Relaxed surfaces of PbTe2 (I4/mcm)

Miller indices refer to the conventional cell with roughly a = 7.1 Å, c = 8.1 Å. A slab's termination, or an adsorbate's site, needn't be the most stable one. Unless it was free, the lattice is the bulk crystal's, which may come from another functional.

A (001) slab (8 Pb and 16 Te atoms), relaxed in r2SCAN:
24
Lattice="7.0523 0 0 0 7.0523 0 0 0 30.7316" pbc="T T F"
Pb 0 0 7.53
Te 2.447 0.885 9.26
Te 6.168 2.447 9.26
Te 0.885 4.605 9.26
Te 4.605 6.168 9.26
Pb 3.526 3.526 11.239
Pb 0 0 11.334
Te 4.392 1.095 13.326
Te 1.095 2.66 13.326
Te 5.958 4.392 13.326
Te 2.66 5.958 13.326
Pb 0 0 15.325
Pb 3.526 3.526 15.407
Te 2.432 0.866 17.406
Te 6.187 2.432 17.406
Te 0.866 4.621 17.406
Te 4.621 6.187 17.406
Pb 3.526 3.526 19.397
Pb 0 0 19.493
Te 4.411 1.079 21.471
Te 1.079 2.642 21.471
Te 5.973 4.411 21.471
Te 2.642 5.973 21.471
Pb 3.526 3.526 23.202

A (112) slab (10 Pb and 20 Te atoms), relaxed in r2SCAN:
30
Lattice="6.4418 0 0 0 9.9735 0 0 0 28.8064" pbc="T T F"
Te 4.62 7.48 7.186
Te 5.781 1.109 8.129
Te 5.781 3.878 8.129
Pb 2.925 5.082 8.231
Pb 2.925 9.878 8.231
Te 0.328 7.48 8.928
Te 2.135 2.493 10.415
Pb 6.417 0.017 11.141
Pb 6.417 4.97 11.141
Te 3.163 6.085 11.145
Te 3.163 8.875 11.145
Te 4.282 2.493 12.177
Te 5.964 7.48 13.562
Pb 3.849 0.111 14.403
Te 0.628 1.103 14.403
Te 0.628 3.884 14.403
Pb 3.849 4.875 14.403
Te 1.733 7.48 15.245
Te 3.415 2.493 16.629
Pb 1.28 0.017 17.666
Pb 1.28 4.97 17.666
Te 4.534 6.085 17.662
Te 4.534 8.875 17.662
Te 5.562 2.493 18.392
Te 0.928 7.48 19.879
Pb 4.772 5.082 20.575
Pb 4.772 9.878 20.575
Te 1.916 1.109 20.677
Te 1.916 3.878 20.677
Te 3.077 7.48 21.62

A (100) slab (8 Pb and 16 Te atoms), relaxed in r2SCAN:
24
Lattice="7.0523 0 0 0 8.1558 0 0 0 28.5247" pbc="T T F"
Te 4.033 0.754 7.646
Te 3.019 3.323 7.646
Pb 0 2.039 7.728
Te 6.039 4.149 9.672
Te 1.014 8.084 9.672
Pb 3.526 2.039 10.473
Pb 3.526 6.117 11.122
Te 6.105 0.005 11.666
Te 0.948 4.073 11.666
Te 2.533 0.024 13.289
Te 4.519 4.053 13.289
Pb 0 6.117 13.997
Pb 0 2.039 14.528
Te 2.533 4.102 15.235
Te 4.519 8.131 15.235
Te 6.105 4.082 16.859
Te 0.948 8.151 16.859
Pb 3.526 2.039 17.403
Pb 3.526 6.117 18.052
Te 6.039 0.072 18.852
Te 1.014 4.006 18.852
Pb 0 6.117 20.796
Te 4.033 4.832 20.879
Te 3.019 7.401 20.879

A (213) slab (10 Pb and 20 Te atoms), relaxed in r2SCAN:
30
Lattice="6.4418 0 0 -2.5815 15.2897 0 0 0 23.6864" pbc="T T F"
Pb 4.684 0.986 7.232
Te 2.326 2.836 7.323
Te -0.536 14.547 7.501
Te 4.778 8.067 7.97
Te -0.355 11.823 8.091
Pb 3.16 10.693 8.536
Pb 2.833 5.447 9.048
Te -0.723 4.607 9.432
Te 0.487 8.409 9.64
Pb 2.053 1.215 9.909
Te 5.363 1.92 10.078
Te 2.318 13.603 10.113
Pb 0.186 11.449 11.38
Te 3.285 10.307 11.612
Te 1.98 4.078 11.826
Te -2.004 13.819 11.86
Te 3.133 7.59 12.075
Pb -0.21 6.447 12.306
Te 3.637 0.687 13.609
Te 4.1 4.294 13.573
Pb 0.505 1.392 13.777
Te -0.511 9.487 14.046
Te 0.699 13.29 14.254
Pb 3.585 12.45 14.638
Pb 3.259 7.203 15.15
Te 0.331 6.074 15.595
Te 1.64 9.829 15.717
Te 0.512 3.35 16.186
Te -2.35 15.061 16.363
Pb 4.316 1.621 16.454

A (111) slab (20 Pb and 40 Te atoms), relaxed in r2SCAN with the first 20 atoms held:
60
Lattice="10.7821 0 0 1.5565 17.6854 0 0 0 25.0562" pbc="T T F"
Te 6.305 6.101 10.523
Te 1.692 14.944 10.523
Te 3.22 0.435 11.464
Te 10.675 6.814 11.464
Te 9.389 9.277 11.464
Te 6.062 15.656 11.464
Te 7.59 1.147 12.406
Te 2.977 9.99 12.406
Pb 0.014 0.007 12.528
Pb 8.49 4.429 12.528
Pb 6.183 8.85 12.528
Pb 3.877 13.271 12.528
Te 0.914 3.289 12.65
Te 7.083 12.132 12.65
Te 5.284 4.001 13.592
Te 3.998 6.465 13.592
Te 11.453 12.844 13.592
Te 10.168 15.308 13.592
Te 8.368 7.178 14.534
Te 3.756 16.02 14.534
Te 9.238 14.786 7.14
Te 10.505 12.362 7.154
Te 5.597 0.111 8.074
Te 0.963 8.915 8.075
Te 7.59 6.758 8.176
Te 2.952 15.622 8.159
Pb 8.665 9.757 8.539
Pb 6.045 14.783 8.529
Pb 2.399 0.849 8.585
Pb 10.54 5.92 8.59
Te 9.973 0.825 9.328
Te 8.631 3.234 9.398
Te 5.26 9.643 9.395
Te 4.052 12.107 9.353
Pb 11.705 11.632 9.896
Pb 9.338 16.212 9.859
Pb 5.63 2.322 10.225
Pb 2.823 7.685 10.247
Te 2.265 3.973 10.327
Te 8.343 12.818 10.294
Te 6.239 0.463 14.729
Pb 2.874 2.114 14.831
Te 1.717 9.304 14.762
Pb 7.237 14.437 14.809
Pb 0.722 5.909 15.197
Pb 9.138 10.49 15.16
Te 10.655 1.202 15.659
Te 9.313 3.611 15.728
Te 6.008 10.014 15.703
Te 4.8 12.478 15.662
Pb 6.105 3.588 16.471
Pb 4.015 7.338 16.527
Pb 1.395 12.365 16.517
Pb 10.303 16.201 16.466
Te 7.109 6.499 16.897
Te 2.471 15.363 16.881
Te 2.907 4.325 16.982
Te 9.097 13.206 16.982
Te 0.822 7.336 17.917
Te 10.337 9.76 17.902

A (323) slab (14 Pb and 28 Te atoms), relaxed in r2SCAN with the first 18 atoms held:
42
Lattice="10.7821 0 0 0.7782 11.8475 0 0 0 24.7403" pbc="T T F"
Pb 6.155 4.495 10.385
Te 9.361 3.352 10.47
Te 7.055 9.456 10.561
Te 8.34 7.033 11.004
Te 5.255 1.289 11.095
Pb 8.462 0.146 11.179
Pb 0.764 7.644 11.973
Te 0.886 0.757 12.149
Te 3.97 6.501 12.058
Te 2.949 10.181 12.591
Te 10.646 4.438 12.682
Pb 3.07 3.294 12.767
Te 9.361 9.649 13.646
Pb 6.155 10.792 13.561
Te 6.277 3.906 13.737
Te 7.562 1.482 14.179
Te 5.255 7.586 14.27
Pb 8.462 6.443 14.355
Te 10.13 8.921 7.355
Te 7.006 3.189 7.621
Pb 7.294 10.091 7.564
Te 5.958 6.623 7.689
Te 8.339 0.777 7.949
Pb 8.933 5.99 8.15
Te 3.982 0.142 8.929
Pb 1.08 1.318 9.121
Te 1.663 6.264 9.08
Te 2.966 3.865 9.422
Pb 4.149 8.301 9.451
Te 11.409 9.955 9.564
Te 3.208 0.984 15.176
Pb 10.467 2.637 15.289
Te 0.869 7.074 15.319
Pb 2.755 9.62 15.619
Te 2.172 4.675 15.66
Te 10.635 10.797 15.812
Pb 5.684 4.949 16.59
Te 6.278 10.161 16.792
Te 8.659 4.315 17.051
Te 7.61 7.75 17.119
Pb 7.323 0.847 17.176
Te 4.487 2.017 17.386

A (110) slab (12 Pb and 24 Te atoms), relaxed in r2SCAN:
36
Lattice="8.1558 0 0 0 9.9735 0 0 0 29.3803" pbc="T T F"
Pb 2.039 0 7.602
Pb 2.039 4.987 7.602
Te 0.081 2.493 8.258
Te 3.997 7.48 8.258
Te 4.052 1.105 9.574
Te 4.052 3.882 9.574
Te 0.026 6.092 9.574
Te 0.026 8.868 9.574
Te 0.03 2.493 11.028
Te 4.048 7.48 11.028
Pb 2.039 0 11.853
Pb 2.039 4.987 11.853
Pb 6.117 0 12.451
Pb 6.117 4.987 12.451
Te 4.104 2.493 13.298
Te 8.13 7.48 13.298
Te 8.112 1.107 14.69
Te 8.112 3.879 14.69
Te 4.122 6.094 14.69
Te 4.122 8.866 14.69
Te 4.104 2.493 16.083
Te 8.13 7.48 16.083
Pb 6.117 0 16.929
Pb 6.117 4.987 16.929
Pb 2.039 0 17.528
Pb 2.039 4.987 17.528
Te 0.03 2.493 18.352
Te 4.048 7.48 18.352
Te 4.052 1.105 19.806
Te 4.052 3.882 19.806
Te 0.026 6.092 19.806
Te 0.026 8.868 19.806
Te 0.081 2.493 21.122
Te 3.997 7.48 21.122
Pb 2.039 0 21.778
Pb 2.039 4.987 21.778
